Crystal record: Ba2LuO3F (P4/nmm)

Ba2LuO3F was derived from Ba2YO3F (P4/nmm; itself a constructed crystal) by replacing Y by Lu.

Method
Our DFT code relaxed the cell in r2SCAN, with our DFT code's soft PAW datasets, plane waves to 500 eV, Gaussian smearing of 0.02 eV. A copy was also relaxed with the hybrid HSE06 (our DFT code) and PBEsol (our DFT code).

Computing times, on virtual CPUs of a shared Intel Xeon server
Method | k-points | One run
r2SCAN (our DFT code) | 6×6×2 | 2.9 min on 1 CPU
PBEsol (our DFT code) | 6×6×2 | 83 s on 1 CPU
r2SCAN+D3(BJ)-ATM (our DFT code) | 6×6×2 | 2.1 min on 1 CPU
DSH (VASP) | 3×3×1 | not given
HSE06 (our DFT code) | 5×5×2 | 2.5 min on 2 CPUs
One run is the wall time to compute the 14-atom cell from scratch, at fixed geometry with those k-points, plus any analysis of its bands, orbitals and charges, which differs between methods. One run of DSH (VASP) leaves out the run for its permittivity. Semilocal runs correct the energies, forces and stresses of HSE06 (our DFT code) for a coarse k-mesh, and a single run's time leaves them out.

A static permittivity above about 25 can be sensitive to the pseudopotential for Ba. Programs then differ by 10 to 40%, and two that agree can share an error. The HSE06 k-mesh is coarse, which can put its gap about 0.05 eV off. A review of the runs doubts the band gap from DSH (VASP), as the k-points may have missed a band edge, or a crossing of bands.

Properties
Property | Method and value
Band gap (eV) | r2SCAN gives 3.47, HSE06 gives 4.84, PBEsol gives 3.06
Formation energy (eV/atom) | r2SCAN gives −3.503, HSE06 gives −3.309, PBEsol gives −3.276
Volume per atom (Å³) | r2SCAN gives 17.95, HSE06 gives 18.04, PBEsol gives 17.56
Mean static permittivity | r2SCAN gives 26.9

In r2SCAN the gap is direct; the valence edge is mainly O p and Lu f; the conduction edge is mainly Ba d. The hybrid DSH in the program VASP disagrees on the band gap, giving 6.62 eV.

Stability
At 0 K, r2SCAN finds no imaginary vibration at the zone centre, though the machine-learned potential SevenNet-l3i5+D3(BJ) finds it unstable, with imaginary vibration in a supercell of 56 atoms (down to 65i cm⁻¹).

Structure
The crystal is tetragonal, P4/nmm (No. 129, origin choice 1), with a = 4.289 Å, c = 13.660 Å. Its sites are O 2c (0, 1/2, 0.0838), 4f (0, 0, 0.2618); F 2c (0, 1/2, 0.4235); Lu 2c (0, 1/2, 0.2386); Ba 2c (1/2, 0, 0.1023), 2c (1/2, 0, 0.3799).